Relaxed surfaces of PtAs2 (Pa-3)

Miller indices refer to the conventional cell with roughly a = 6.0 Å. A slab's termination, or an adsorbate's site, needn't be the most stable one. Unless it was free, the lattice is the bulk crystal's, which may come from another functional.

A (100) slab (16 As and 8 Pt atoms), relaxed in PBEsol:
24
Lattice="5.9803 0 0 0 5.9803 0 0 0 24.5897" pbc="T T F"
As 2.208 2.067 7.193
As 0.782 5.057 7.193
Pt 0.039 2.892 7.986
Pt 2.951 5.882 7.986
As 5.279 0.596 8.418
As 3.691 3.586 8.418
As 2.272 0.857 10.109
As 0.718 3.848 10.109
Pt 5.962 0.13 10.798
Pt 3.008 3.12 10.798
As 5.29 2.429 11.478
As 3.68 5.419 11.478
As 2.3 2.429 13.112
As 0.69 5.419 13.112
Pt 2.972 0.13 13.792
Pt 0.018 3.12 13.792
As 5.262 0.857 14.48
As 3.708 3.848 14.48
As 2.289 0.596 16.172
As 0.701 3.586 16.172
Pt 3.029 2.892 16.603
Pt 5.941 5.882 16.603
As 5.198 2.067 17.397
As 3.772 5.057 17.397

A (110) slab (24 As and 12 Pt atoms), relaxed in PBEsol:
36
Lattice="5.9803 0 0 0 8.4574 0 0 0 26.7707" pbc="T T F"
As 2.208 7.654 7.139
As 3.766 3.303 7.98
As 2.216 5.306 8.173
Pt 5.971 4.249 8.3
Pt 0.109 8.271 8.261
As 0.76 2.059 9.037
As 3.707 8.407 8.987
Pt 2.994 2.139 10.108
As 5.211 5.376 10.235
Pt 2.969 6.35 10.299
As 0.701 7.28 10.335
As 5.307 2.102 11.082
As 2.286 4.196 11.326
Pt 5.963 0.026 12.348
As 2.285 1.015 12.283
Pt 0.002 4.203 12.299
As 3.676 7.498 12.373
As 3.691 4.222 13.304
As 0.701 6.349 13.467
Pt 2.973 2.089 14.422
As 0.686 3.073 14.398
As 5.275 1.099 14.488
Pt 2.992 6.369 14.471
As 5.276 6.375 15.445
As 2.317 0.012 15.688
As 3.691 3.292 16.436
Pt 5.959 4.222 16.471
As 2.221 5.196 16.536
Pt 0.004 8.433 16.663
As 3.751 0.056 17.734
As 0.717 2.164 17.783
Pt 3.099 2.301 18.509
Pt 2.981 6.323 18.47
As 5.207 5.266 18.598
As 0.776 7.268 18.791
As 5.198 2.918 19.632

A (211) slab (40 As and 20 Pt atoms), relaxed in PBEsol with the first 24 atoms held:
60
Lattice="8.4574 0 0 0 10.3582 0 0 0 25.9342" pbc="T T F"
Pt 0 6.905 10.85
Pt 4.229 6.905 10.85
As 5.218 2.13 11.422
As 7.333 4.775 11.5
As 0 1.322 11.993
Pt 2.114 0 12.071
Pt 6.343 0 12.071
As 2.114 3.967 12.071
As 2.114 6.391 12.071
As 4.229 9.036 12.149
As 5.354 5.583 12.642
As 7.468 8.228 12.721
Pt 0 3.453 13.292
Pt 4.229 3.453 13.292
As 3.104 1.322 13.941
As 0.989 9.036 13.863
As 4.229 8.228 14.434
As 6.343 0.515 14.513
As 6.343 2.938 14.513
Pt 2.114 6.905 14.513
Pt 6.343 6.905 14.513
As 0 5.583 14.591
As 1.125 2.13 15.084
As 3.239 4.775 15.162
As 2.049 0.192 7.019
As 8.357 8.214 7.078
As 4.11 5.798 7.157
Pt 6.296 6.917 7.398
Pt 2.024 7.033 7.397
As 3.058 2.417 7.549
As 5.51 2.059 7.648
As 7.33 4.773 7.708
Pt 0.054 10.313 8.426
Pt 4.146 0.113 8.481
As 0.871 5.528 8.934
As 3.176 8.274 9.078
As 4.227 4.831 9.428
As 0.012 2.129 9.642
Pt 2.145 3.451 9.628
Pt 6.336 3.469 9.596
As 6.334 9.928 9.557
As 6.35 7.502 9.698
As 1.13 9.004 10.187
As 3.205 1.356 10.382
Pt 8.427 10.352 15.679
Pt 4.245 0.027 15.774
As 5.271 5.547 16.346
As 7.311 8.222 16.482
As 0.006 4.577 16.84
Pt 6.367 3.349 16.919
Pt 2.145 3.388 16.923
As 2.141 7.6 16.921
As 2.057 10.116 16.931
As 4.288 2.138 17.178
As 5.331 9.048 17.633
As 7.497 1.217 17.653
Pt 0.211 6.7 17.911
Pt 4.132 6.927 17.965
As 1.38 1.603 18.552
As 2.279 5.312 18.618

A (111) slab (48 As and 24 Pt atoms), relaxed in PBEsol with the first 30 atoms held:
72
Lattice="8.4574 0 0 0 14.6487 0 0 0 24.5782" pbc="T T F"
As 0.989 3.013 10.563
As 6.343 4.961 10.563
As 1.125 6.675 10.563
As 5.218 10.337 10.563
As 2.114 12.285 10.563
As 5.354 13.999 10.563
As 7.468 1.87 11.371
As 3.104 5.532 11.371
As 6.343 7.246 11.371
As 3.239 9.195 11.371
As 7.333 12.857 11.371
As 2.114 14.57 11.371
As 4.229 2.441 12.178
As 0 9.766 12.178
Pt 0 0 12.693
Pt 4.229 0 12.693
Pt 2.114 3.662 12.693
Pt 6.343 3.662 12.693
Pt 0 7.324 12.693
Pt 4.229 7.324 12.693
Pt 2.114 10.987 12.693
Pt 6.343 10.987 12.693
As 0 4.883 13.208
As 4.229 12.207 13.208
As 6.343 0.078 14.015
As 1.125 1.792 14.015
As 5.218 5.454 14.015
As 2.114 7.403 14.015
As 5.354 9.116 14.015
As 0.989 12.778 14.015
As 5.531 9.891 7.193
As 1.602 12.281 7.16
As 5.615 14.525 7.164
As 3.148 10.386 7.994
As 6.322 12.213 7.999
As 3.219 14.06 7.994
As 6.517 3.593 8.233
As 8.285 7.217 8.239
As 2.101 3.857 8.254
As 0.026 0.124 8.462
As 4.191 7.202 8.645
Pt 6.311 1.179 9.215
Pt 6.316 8.596 9.201
Pt 0.086 12.286 9.184
Pt 2.096 1.261 9.256
Pt 4.248 4.781 9.296
Pt 0.001 4.886 9.25
Pt 2.09 8.508 9.253
Pt 4.225 12.207 9.375
As 0.005 9.829 9.702
As 4.227 2.356 9.753
As 7.388 8.034 14.75
As 3.025 0.549 14.781
As 2.117 9.708 14.808
As 6.296 2.402 14.888
As 3.276 4.212 14.858
As 7.444 11.686 14.887
As 8.363 4.884 15.718
As 4.359 12.121 15.678
Pt 2.086 6.004 15.948
Pt 4.148 2.249 16.01
Pt 8.411 2.376 16.012
Pt 6.275 6.408 16.072
Pt 4.196 9.672 16.149
Pt 8.424 9.786 16.1
Pt 2.223 13.332 16.116
Pt 6.359 13.508 16.112
As 0.04 14.646 16.713
As 4.036 7.228 16.768
As 1.91 11.031 17.096
As 4.385 0.037 17.16
As 6.341 8.897 17.205

A (311) slab (48 As and 24 Pt atoms), relaxed in PBEsol with the first 27 atoms held:
72
Lattice="8.4574 0 0 4.2287 14.025 0 0 0 25.0388" pbc="T T F"
As 5.354 0.936 10.716
As 5.218 7.948 10.716
As 4.229 4.422 10.832
Pt 2.114 5.738 10.985
Pt 6.343 5.738 10.985
Pt 4.229 12.75 10.985
Pt 8.457 12.75 10.985
As 8.457 7.053 11.138
As 7.468 3.527 11.254
As 7.333 10.539 11.254
As 10.572 9.644 11.676
As 10.572 12.031 12.097
As 9.447 4.123 12.519
As 5.354 11.136 12.519
As 8.457 0.597 12.635
Pt 2.114 1.913 12.788
Pt 6.343 1.913 12.788
Pt 4.229 8.925 12.788
Pt 8.457 8.925 12.788
As 4.229 3.228 12.941
As 3.104 6.714 13.057
As 7.468 13.727 13.057
As 6.343 5.819 13.479
As 6.343 8.206 13.901
As 5.218 0.298 14.323
As 9.582 7.311 14.323
As 8.457 10.797 14.438
As 6.208 7.993 7.143
As 4.097 12.381 7.202
As 4.104 0.695 7.467
As 7.305 11.205 7.521
As 3.185 4.231 7.563
Pt 4.358 6.364 7.597
Pt 6.301 13.386 7.597
Pt 10.448 13.527 7.609
Pt 8.235 6.508 7.655
As 6.395 3.052 7.931
As 6.315 5.435 8.548
As 9.614 4.784 8.79
As 9.317 11.748 8.836
As 8.472 8.383 9.108
Pt 4.244 2.575 9.161
Pt 8.434 2.593 9.231
Pt 6.357 9.583 9.175
Pt 10.572 9.616 9.212
As 4.22 10.923 9.18
As 3.197 7.392 9.436
As 7.392 0.377 9.503
As 6.358 13.524 9.967
As 2.12 1.893 10.245
Pt 8.445 5.11 14.529
Pt 4.256 5.128 14.61
Pt 6.375 12.091 14.612
Pt 10.555 12.073 14.575
As 4.234 13.328 14.752
As 7.25 2.96 14.905
As 3.346 9.896 14.945
As 2.062 2.023 15.387
As 2.089 4.511 15.673
Pt 8.322 1.213 16.2
As 5.381 10.445 16.229
Pt 4.274 1.344 16.275
As 5.363 3.644 16.282
As 4.391 6.947 16.337
Pt 10.692 8.103 16.281
Pt 6.493 8.24 16.31
As 8.648 9.47 16.542
As 7.596 6.011 16.692
As 7.391 13.171 16.675
As 9.691 12.301 16.887
As 6.346 0.673 17.458
As 9.938 6.086 17.599

A (311) slab (48 As and 24 Pt atoms), relaxed in PBEsol:
72
Lattice="8.4574 0 0 4.2287 14.025 0 0 0 25.4607" pbc="T T F"
As 6.119 12.813 7.307
As 5.277 8.266 7.828
As 4.123 4.8 7.974
As 6.078 0.144 8.096
As 8.426 7.108 8.321
As 7.187 3.707 8.447
Pt 6.239 6.016 8.373
As 7.165 10.207 8.354
Pt 8.275 12.664 8.359
Pt 4.055 12.884 8.417
Pt 1.987 5.82 8.466
As 10.555 9.477 8.686
As 10.439 11.841 9.362
As 9.26 4.129 9.709
As 5.334 11.109 9.703
As 8.477 0.756 9.907
Pt 6.328 1.923 9.976
As 4.216 3.313 9.987
Pt 4.177 8.942 9.999
Pt 8.485 8.919 10.034
Pt 2.09 2.025 10.072
As 3.151 6.727 10.348
As 7.386 13.821 10.283
As 6.376 5.856 10.768
As 6.34 8.253 11.123
As 5.207 0.298 11.494
As 9.594 7.321 11.575
As 8.438 10.797 11.674
Pt 4.26 5.08 11.823
Pt 6.321 12.131 11.797
Pt 10.538 12.11 11.846
Pt 8.466 5.11 11.882
As 4.196 13.436 11.948
As 7.313 2.901 12.083
As 3.229 9.902 12.102
As 2.102 2.003 12.556
As 2.127 4.372 12.904
As 5.373 3.474 13.377
As 5.229 10.498 13.359
As 4.261 6.964 13.513
Pt 4.22 1.265 13.579
Pt 8.427 1.295 13.637
Pt 6.377 8.29 13.614
Pt 10.594 8.269 13.664
As 8.477 9.603 13.786
As 7.321 13.079 13.885
As 7.479 6.077 13.967
As 10.575 12.147 14.337
As 6.31 0.519 14.692
As 5.306 13.673 15.113
As 9.529 6.579 15.178
Pt 2.138 4.35 15.389
Pt 8.43 11.481 15.426
As 8.47 3.062 15.473
Pt 6.358 4.452 15.484
Pt 4.28 11.458 15.461
As 4.209 5.619 15.553
As 3.426 2.246 15.751
As 3.124 9.291 15.757
As 6.475 8.559 16.098
As 6.36 10.923 16.775
Pt 2.241 0.555 16.995
As 5.499 2.668 17.014
Pt 4.403 7.516 17.044
Pt 6.447 0.359 17.087
Pt 8.64 7.736 17.102
As 9.749 10.193 17.107
As 8.489 13.292 17.14
As 6.608 6.231 17.365
As 8.563 1.575 17.486
As 11.638 12.134 17.632
As 2.339 7.587 18.154

A (111) slab (24 As and 12 Pt atoms), relaxed in PBEsol with the first 12 atoms held:
36
Lattice="8.4574 0 0 4.2287 7.3243 0 0 0 23.7703" pbc="T T F"
As 8.457 4.883 10.563
Pt 0 0 11.077
Pt 4.229 0 11.077
Pt 2.114 3.662 11.077
Pt 6.343 3.662 11.077
As 4.229 2.441 11.592
As 7.468 1.87 12.4
As 11.561 5.532 12.4
As 6.343 7.246 12.4
As 9.447 3.013 13.208
As 6.343 4.961 13.208
As 9.582 6.675 13.208
As 0 0 7.164
Pt 4.229 2.441 7.816
Pt 8.487 2.385 7.795
Pt 6.28 6.106 7.795
Pt 10.606 6.157 7.795
As 8.457 4.883 8.083
As 3.18 0.597 8.868
As 6.351 2.455 8.868
As 3.156 4.272 8.868
As 6.361 0.184 9.778
As 1.208 1.724 9.778
As 5.118 5.416 9.778
As 4.229 2.441 14.085
Pt 8.457 4.883 14.384
Pt 6.323 1.14 14.569
Pt 2.054 1.279 14.569
Pt 4.309 4.906 14.569
As 0 0 15.407
As 7.396 3.097 15.786
As 10.534 4.857 15.786
As 7.442 6.694 15.786
As 9.746 2.532 16.632
As 5.777 4.942 16.632
As 9.849 7.174 16.632

A (210) slab (32 As and 16 Pt atoms), relaxed in PBEsol with the first 18 atoms held:
48
Lattice="5.9803 0 0 0 13.3723 0 0 0 24.8322" pbc="T T F"
As 0.7 4.95 10.41
As 2.29 11.637 10.41
As 2.29 1.65 10.496
As 0.7 8.336 10.496
Pt 0 1.337 11.435
Pt 2.99 8.023 11.435
As 3.69 1.024 12.373
As 5.281 7.711 12.373
As 3.69 4.41 12.459
As 5.281 11.096 12.459
Pt 0 5.349 12.772
Pt 2.99 12.035 12.772
As 2.29 6.288 13.085
As 0.7 12.974 13.085
As 0.7 2.987 13.17
As 2.29 9.674 13.17
Pt 2.99 2.674 14.109
Pt 0 9.361 14.109
As 3.797 1.737 7.262
As 5.174 8.424 7.262
Pt 0.086 2.521 7.63
Pt 2.905 9.207 7.63
As 0.823 0.197 7.734
As 2.244 3.654 7.719
As 2.167 6.884 7.734
As 0.746 10.341 7.719
Pt 3.003 0.052 8.837
Pt 5.968 6.738 8.837
As 3.643 6.364 9.624
As 5.327 13.05 9.624
As 5.257 3.09 9.813
As 3.714 9.777 9.813
Pt 2.97 4.017 10.108
Pt 0.021 10.703 10.108
As 5.26 2.34 15.084
As 5.313 6.034 15.061
As 3.71 9.027 15.084
As 3.657 12.72 15.061
Pt 2.971 6.679 15.414
Pt 0.019 13.365 15.414
As 2.212 1.053 15.943
As 2.202 4.243 15.888
As 0.778 7.739 15.943
As 0.788 10.929 15.888
Pt 5.835 4.233 16.543
Pt 3.135 10.919 16.543
As 3.767 5.156 17.439
As 5.203 11.842 17.439

A (111) slab (24 As and 12 Pt atoms), relaxed in PBEsol:
36
Lattice="8.4574 0 0 4.2287 7.3243 0 0 0 23.7703" pbc="T T F"
As 4.397 0.114 7.461
As 2.129 3.459 7.461
As 6.16 3.751 7.461
As 0 0 7.84
Pt 4.229 2.441 8.456
Pt 8.423 2.483 8.451
Pt 6.397 6.112 8.451
Pt 10.552 6.053 8.451
As 8.457 4.883 8.974
As 3.083 0.663 9.771
As 6.342 2.339 9.771
As 3.261 4.323 9.771
As 6.359 0.032 10.535
As 1.077 1.801 10.535
As 5.25 5.491 10.535
As 8.457 4.883 11.399
Pt 0 0 11.885
Pt 4.229 0 11.885
Pt 2.114 3.662 11.885
Pt 6.343 3.662 11.885
As 4.229 2.441 12.372
As 7.436 1.833 13.235
As 11.609 5.523 13.235
As 6.327 7.293 13.235
As 9.425 3.002 14
As 6.345 4.986 14
As 9.603 6.661 14
As 4.229 2.441 14.796
Pt 6.29 1.212 15.319
Pt 2.134 1.271 15.319
Pt 4.263 4.841 15.319
Pt 8.457 4.883 15.314
As 0 0 15.93
As 6.526 3.573 16.309
As 10.558 3.865 16.309
As 8.289 7.211 16.309

A (201) slab (32 As and 16 Pt atoms), relaxed in PBEsol with the first 20 atoms held:
48
Lattice="5.9803 0 0 0 13.3723 0 0 0 26.1694" pbc="T T F"
As 5.281 9.674 11.036
As 0.7 6.288 11.122
Pt 2.99 5.349 11.435
Pt 0 12.035 11.435
As 5.281 4.41 11.747
As 0.7 1.024 11.833
As 3.69 12.348 12.373
As 2.29 8.962 12.459
Pt 2.99 1.337 12.772
Pt 0 8.023 12.772
As 3.69 7.085 13.085
As 2.29 3.699 13.17
As 5.281 1.65 13.711
As 0.7 11.637 13.796
Pt 0 4.012 14.109
Pt 2.99 10.698 14.109
As 5.281 9.759 14.422
As 0.7 6.373 14.508
As 3.69 4.325 15.048
As 2.29 0.939 15.133
As 2.177 11.639 7.285
As 3.694 9.785 7.738
Pt 5.935 10.749 7.708
As 2.16 5.677 8.022
As 0.757 1.093 8.433
Pt 0.064 6.599 8.876
Pt 2.911 13.353 8.904
As 0.72 8.963 9.108
As 5.277 12.594 9.076
As 3.69 6.903 9.577
As 2.182 3.778 9.755
Pt 2.992 9.296 10.077
Pt 0.015 2.664 10.16
As 3.675 1.845 10.286
As 2.284 11.639 10.503
Pt 3.039 6.744 15.385
Pt 0.028 13.367 15.393
As 3.742 12.46 15.633
As 2.327 9.088 16.004
As 5.246 7.169 16.403
As 0.81 3.644 16.527
Pt 3.015 2.636 16.618
Pt 5.946 9.525 16.731
As 5.242 1.694 17.057
As 0.754 11.843 17.321
As 3.788 9.936 17.834
Pt 3.145 12.273 17.916
As 5.261 13.216 18.798

A (221) slab (96 As and 48 Pt atoms), relaxed in PBEsol:
144
Lattice="8.4574 0 0 0 25.3722 0 0 0 26.1806" pbc="T T F"
As 8.438 9.4 7.088
As 0.831 7.122 7.153
As 4.352 22.863 7.307
Pt 8.201 0.435 7.448
Pt 4.257 25.257 7.441
As 2.677 15.447 7.749
As 6.401 5.195 7.758
As 2.144 17.904 7.798
As 6.275 19.338 7.829
As 7.28 2.644 7.959
As 2.012 0.427 8.223
Pt 6.406 21.83 8.218
As 1.068 3.565 8.304
Pt 2.096 9.028 8.279
Pt 6.401 9.086 8.315
As 7.126 13.047 8.293
As 5.017 16.138 8.308
Pt 2.292 21.993 8.267
As 3.016 11.213 8.747
As 4.267 7.997 8.843
As 0.171 20.855 8.803
As 7.4 24.024 8.81
As 4.235 3.058 9.108
Pt 0.023 5.669 9.124
As 8.431 15.875 9.074
Pt 0.001 18.357 9.053
Pt 4.237 18.356 9.084
Pt 4.397 5.517 9.184
As 0.997 12.652 9.385
As 5.454 25.331 9.468
As 6.414 11.086 9.697
As 2.136 23.886 9.797
As 3.291 20.491 9.861
As 7.521 7.764 9.968
Pt 6.332 14.749 9.984
Pt 2.104 2.122 10.12
Pt 2.019 14.827 10.087
Pt 6.325 2.154 10.187
As 5.211 21.875 10.345
As 2.202 5.929 10.354
As 1 9.152 10.401
As 6.371 18.636 10.405
As 4.172 13.754 10.788
As 3.09 16.949 10.815
As 8.451 1.111 10.933
As 7.387 4.281 10.898
Pt 4.181 11.283 10.988
Pt 0.006 23.991 11.086
As 4.258 8.756 11.182
Pt 8.45 11.268 11.175
As 0.022 21.485 11.179
Pt 4.225 24.009 11.159
As 1.125 18.27 11.267
As 5.396 5.553 11.39
As 6.33 16.572 11.715
As 2.13 3.971 11.803
As 7.432 13.441 11.837
As 3.228 0.793 11.91
Pt 2.12 20.449 12.044
Pt 2.145 7.744 12.107
Pt 6.365 7.755 12.136
Pt 6.361 20.462 12.055
As 0.951 14.751 12.308
As 5.21 2.078 12.376
As 2.116 11.566 12.392
As 6.355 24.261 12.421
As 7.347 9.911 12.944
As 4.239 19.41 12.901
As 3.101 22.594 12.875
As 0.032 6.732 13.019
Pt 4.219 16.909 13.032
Pt 8.447 16.922 13.028
Pt 0.01 4.234 13.149
Pt 4.239 4.222 13.152
As 5.339 11.233 13.237
As 4.197 14.412 13.162
As 8.447 1.733 13.279
As 1.128 23.921 13.306
As 2.113 9.577 13.788
As 7.476 19.066 13.805
As 6.331 22.254 13.759
As 3.278 6.393 13.872
Pt 6.321 13.389 14.044
Pt 2.109 0.694 14.136
Pt 6.325 0.681 14.126
Pt 2.084 13.399 14.074
As 5.254 7.703 14.343
As 1.001 20.35 14.27
As 2.099 17.173 14.378
As 6.356 4.572 14.466
As 7.29 15.591 14.79
As 3.103 2.874 14.913
Pt 4.236 9.876 15.006
As 8.428 12.387 14.999
Pt 0.003 22.507 15.021
As 4.207 25.031 15.002
Pt 4.223 22.525 15.094
Pt 0.048 9.86 15.193
As 4.235 20.032 15.247
As 5.3 16.863 15.283
As 1.138 4.195 15.365
As 0.057 7.39 15.393
As 6.315 2.507 15.776
As 3.228 11.991 15.779
As 2.026 15.215 15.826
As 7.475 24.641 15.836
Pt 6.361 18.99 15.994
Pt 2.209 6.317 16.094
Pt 2.125 19.021 16.061
Pt 6.354 6.395 16.197
As 5.165 13.38 16.212
As 0.938 0.653 16.32
As 2.092 22.63 16.384
As 6.272 10.058 16.484
As 7.232 21.185 16.712
As 3.232 8.492 16.795
Pt 8.289 15.627 16.996
Pt 4.227 2.786 17.128
Pt 8.449 2.787 17.097
As 4.255 5.268 17.106
Pt 4.206 15.475 17.056
As 8.451 18.085 17.072
As 8.419 13.146 17.338
As 4.057 0.288 17.378
As 1.212 9.931 17.434
As 5.286 22.491 17.37
As 7.669 5.006 17.873
As 5.56 8.097 17.888
Pt 2.133 12.116 17.902
Pt 6.285 12.058 17.865
As 3.16 17.579 17.876
Pt 1.936 24.523 17.913
As 2.217 20.717 17.958
Pt 6.28 24.686 17.963
As 5.406 18.5 18.222
As 6.411 1.806 18.351
As 2.084 3.239 18.382
As 1.552 5.697 18.432
As 6.285 15.948 18.423
Pt 4.485 20.709 18.732
Pt 8.429 21.259 18.74
As 8.334 23.653 18.873
As 3.397 14.022 19.027
As 4.248 11.743 19.093

A (221) slab (96 As and 48 Pt atoms), relaxed in PBEsol:
144
Lattice="8.4574 0 0 0 25.3722 0 0 0 26.1806" pbc="T T F"
As 8.433 9.394 7.082
As 0.845 7.129 7.17
As 4.359 22.843 7.305
Pt 8.22 0.427 7.447
Pt 4.255 25.237 7.431
As 6.394 5.178 7.761
As 2.74 15.448 7.78
As 2.168 17.878 7.826
As 6.277 19.339 7.826
As 7.27 2.627 7.948
As 2.024 0.415 8.229
Pt 6.418 21.825 8.222
As 1.058 3.552 8.304
Pt 2.102 9.036 8.27
Pt 6.396 9.102 8.316
As 7.13 13.07 8.299
As 5.105 16.146 8.252
Pt 2.3 21.983 8.269
As 4.267 8.01 8.846
As 3.009 11.223 8.755
As 0.18 20.846 8.805
As 7.4 24.024 8.811
As 4.231 3.065 9.112
Pt 0.019 5.665 9.114
As 8.42 15.859 9.06
Pt 0.005 18.347 9.051
Pt 4.263 18.349 9.078
Pt 4.393 5.523 9.179
As 0.995 12.66 9.393
As 5.449 25.325 9.462
As 6.412 11.1 9.698
As 2.138 23.873 9.801
As 3.3 20.482 9.861
As 7.519 7.766 9.958
Pt 6.33 14.754 10.003
Pt 2.103 2.121 10.12
Pt 2.022 14.829 10.088
Pt 6.319 2.15 10.179
As 2.198 5.928 10.35
As 5.217 21.87 10.348
As 0.999 9.153 10.398
As 6.387 18.63 10.411
As 4.173 13.765 10.795
As 3.1 16.95 10.812
As 8.449 1.109 10.931
As 7.383 4.276 10.89
Pt 4.179 11.291 10.989
Pt 0.007 23.99 11.087
As 4.255 8.762 11.183
Pt 8.449 11.268 11.176
As 0.026 21.482 11.177
Pt 4.228 24.007 11.158
As 1.132 18.263 11.272
As 5.397 5.556 11.384
As 6.333 16.569 11.723
As 2.128 3.971 11.801
As 7.434 13.441 11.846
As 3.228 0.791 11.911
Pt 2.125 20.446 12.046
Pt 2.143 7.746 12.099
Pt 6.365 7.756 12.13
Pt 6.366 20.459 12.058
As 0.956 14.749 12.313
As 5.209 2.079 12.372
As 2.115 11.568 12.395
As 6.357 24.26 12.421
As 7.346 9.908 12.943
As 4.244 19.408 12.905
As 3.101 22.596 12.873
As 0.034 6.731 13.011
Pt 4.221 16.91 13.041
Pt 8.448 16.918 13.038
Pt 0.007 4.233 13.14
Pt 4.238 4.226 13.142
As 5.34 11.236 13.237
As 4.195 14.413 13.17
As 8.442 1.736 13.276
As 1.128 23.92 13.307
As 2.114 9.576 13.785
As 7.477 19.064 13.809
As 6.329 22.255 13.76
As 3.273 6.394 13.868
Pt 2.104 0.698 14.134
Pt 6.32 0.684 14.123
Pt 2.086 13.397 14.081
Pt 6.321 13.388 14.051
As 5.252 7.702 14.335
As 1.001 20.352 14.27
As 2.101 17.173 14.38
As 6.353 4.574 14.457
As 7.289 15.588 14.796
As 3.097 2.881 14.909
Pt 4.237 9.876 15.005
As 8.431 12.381 14.998
Pt 0 22.509 15.022
As 4.202 25.034 15.003
Pt 4.221 22.526 15.094
Pt 0.05 9.852 15.191
As 4.237 20.034 15.25
As 5.304 16.867 15.291
As 1.129 4.193 15.369
As 0.055 7.378 15.386
As 6.299 2.514 15.769
As 3.229 11.991 15.783
As 2.031 15.216 15.831
As 7.469 24.646 15.833
Pt 6.367 18.994 16.002
Pt 2.206 6.314 16.092
Pt 2.126 19.023 16.061
Pt 6.356 6.389 16.178
As 5.167 13.378 16.223
As 0.929 0.661 16.32
As 2.091 22.643 16.38
As 6.274 10.044 16.483
As 7.237 21.191 16.718
As 3.234 8.484 16.787
Pt 8.294 15.62 17.002
Pt 4.224 2.796 17.13
Pt 8.423 2.794 17.103
As 4.266 5.284 17.12
Pt 4.21 15.478 17.067
As 8.455 18.078 17.068
As 8.42 13.134 17.335
As 4.049 0.298 17.376
As 1.22 9.92 17.425
As 5.286 22.491 17.369
As 7.581 4.998 17.929
As 5.556 8.074 17.882
Pt 6.29 12.042 17.865
Pt 2.126 12.107 17.911
As 3.171 17.592 17.877
Pt 1.929 24.533 17.911
As 2.205 20.729 17.951
Pt 6.268 24.69 17.959
As 5.416 18.516 18.233
As 6.41 1.804 18.354
As 2.061 3.266 18.355
As 1.488 5.696 18.401
As 6.292 15.965 18.419
Pt 4.466 20.716 18.733
Pt 8.431 21.279 18.75
As 8.327 23.672 18.875
As 3.383 14.014 19.01
As 4.253 11.749 19.099

A (211) slab (80 As and 40 Pt atoms), relaxed in PBEsol:
120
Lattice="8.4574 0 0 0 20.7163 0 0 0 26.4272" pbc="T T F"
Pt 8.232 20.368 7.446
Pt 4.098 0.106 7.497
As 5.305 16.193 7.539
As 6.915 7.573 7.594
As 7.183 18.146 7.606
As 5.281 5.685 7.673
As 0.008 4.764 8.166
As 2.13 7.353 8.245
As 8.428 15.182 8.173
As 2.108 17.663 8.16
As 4.126 12.782 8.274
As 1.975 20.128 8.349
As 4.176 2.332 8.383
Pt 6.346 3.565 8.412
As 2.897 9.752 8.377
Pt 6.26 14.062 8.427
Pt 2.028 3.498 8.55
Pt 1.997 13.922 8.553
As 7.264 11.822 8.849
As 7.4 1.346 8.896
As 5.264 8.953 8.948
As 5.414 19.344 8.854
Pt 8.419 6.919 9.49
Pt 0.007 17.256 9.55
Pt 4.192 17.273 9.523
Pt 4.174 6.828 9.627
As 0.841 12.441 10.074
As 0.892 2.102 10.167
As 3.137 15.167 10.248
As 3.086 4.755 10.308
As 4.239 11.765 10.532
As 4.224 1.348 10.644
As 0.014 9.067 10.733
Pt 2.166 10.363 10.688
Pt 6.337 10.392 10.702
Pt 2.092 0.014 10.776
Pt 6.343 0.008 10.759
As 6.355 3.972 10.822
As 6.339 6.384 10.779
As 6.376 14.365 10.814
As 6.337 16.786 10.752
As 8.444 19.394 10.817
As 1.077 5.599 11.346
As 1.119 15.943 11.341
As 3.219 8.226 11.437
As 3.209 18.587 11.393
Pt 4.222 3.436 12.044
Pt 8.446 3.444 12.039
Pt 0.016 13.805 12.012
Pt 4.242 13.814 11.994
As 5.231 9.04 12.517
As 5.192 19.386 12.533
As 7.327 11.675 12.606
As 7.316 1.307 12.658
As 8.456 8.244 13.051
As 2.124 10.88 13.146
As 8.455 18.582 13.104
As 2.102 0.515 13.214
Pt 2.114 6.905 13.214
Pt 6.343 6.905 13.214
As 2.127 13.296 13.213
Pt 2.114 17.264 13.214
Pt 6.343 17.264 13.214
As 2.105 2.931 13.282
As 4.231 15.945 13.323
As 4.23 5.567 13.376
As 5.359 2.135 13.821
As 5.37 12.503 13.769
As 7.455 4.771 13.91
As 7.494 15.142 13.894
Pt 4.212 0.006 14.415
Pt 0.007 10.375 14.383
Pt 4.24 10.367 14.388
Pt 8.444 20.713 14.433
As 1.01 5.585 14.99
As 1.02 15.941 15.034
As 3.152 8.212 15.081
As 3.11 18.584 15.086
As 6.347 7.427 15.648
As 6.331 9.839 15.605
As 4.242 15.134 15.611
As 6.31 20.162 15.613
Pt 2.063 3.448 15.739
Pt 6.349 3.419 15.725
As 4.215 4.744 15.695
Pt 2.137 13.797 15.651
Pt 6.343 13.803 15.669
As 6.349 17.741 15.675
As 0.005 12.463 15.783
As 8.447 2.046 15.895
As 1.143 9.056 16.119
As 1.092 19.361 16.179
As 3.337 11.709 16.26
As 3.388 1.37 16.353
Pt 0.055 6.983 16.8
Pt 4.267 6.892 16.937
Pt 0.037 17.254 16.905
Pt 4.222 17.272 16.878
As 7.422 4.858 17.479
As 5.286 12.465 17.532
As 5.423 1.989 17.578
As 7.272 15.183 17.573
Pt 2.201 10.313 17.877
Pt 2.231 20.605 17.874
Pt 6.34 10.246 18.015
As 0.053 11.479 18.044
Pt 6.426 20.465 18.001
As 1.332 4.059 18.05
As 2.253 14.399 18.078
As 0.103 1.029 18.153
As 2.099 6.458 18.182
As 4.221 9.047 18.261
As 2.121 16.865 18.268
As 4.258 19.345 18.254
As 5.771 6.238 18.833
As 7.405 8.126 18.754
As 5.503 16.381 18.822
Pt 0.131 13.705 18.93
As 7.381 18.334 18.888
Pt 4.454 14.159 18.981
